Relaxed crystal structures

Fe5Al4 (I4/mmm), relaxed in r2SCAN:
{"group": "I4/mmm", "cell": {"a": 8.308, "c": 3.371}, "sites": [["Fe", "2a", 0, 0, 0], ["Fe", "8h", 0.3307, 0.3307, 0], ["Al", "8i", 0.3163, 0, 0]]}

Fe2Al (P-3m1), relaxed in r2SCAN:
{"group": "P-3m1", "cell": {"a": 4.086, "c": 2.556}, "sites": [["Fe", "2d", "1/3", "2/3", 0.3775], ["Al", "1a", 0, 0, 0]]}

Fe8Al (I4/mmm), relaxed in r2SCAN:
{"group": "I4/mmm", "cell": {"a": 8.531, "c": 2.953}, "sites": [["Fe", "8h", 0.3297, 0.3297, 0], ["Fe", "8i", 0.3329, 0, 0], ["Al", "2a", 0, 0, 0]]}

Fe7Al (I4/mmm), relaxed in r2SCAN:
{"group": "I4/mmm", "cell": {"a": 4.067, "c": 11.473}, "sites": [["Fe", "2a", 0, 0, 0], ["Fe", "4e", 0, 0, 0.2523], ["Fe", "8g", 0, 0.5, 0.1286], ["Al", "2b", 0, 0, 0.5]]}

Fe2Al13 (P-1), relaxed in r2SCAN:
{"group": "P-1", "cell": {"a": 4.748, "b": 6.188, "c": 8.288, "alpha": 72.24, "beta": 74.53, "gamma": 83.44}, "sites": [["Fe", "2i", 0.1377, 0.7765, 0.4666], ["Al", "1a", 0, 0, 0], ["Al", "2i", 0.0504, 0.4066, 0.7252], ["Al", "2i", 0.2028, 0.1816, 0.2287], ["Al", "2i", 0.2646, 0.6052, 0.9319], ["Al", "2i", 0.3078, 0.0064, 0.6497], ["Al", "2i", 0.4073, 0.3993, 0.4066], ["Al", "2i", 0.4744, 0.7989, 0.1433]]}
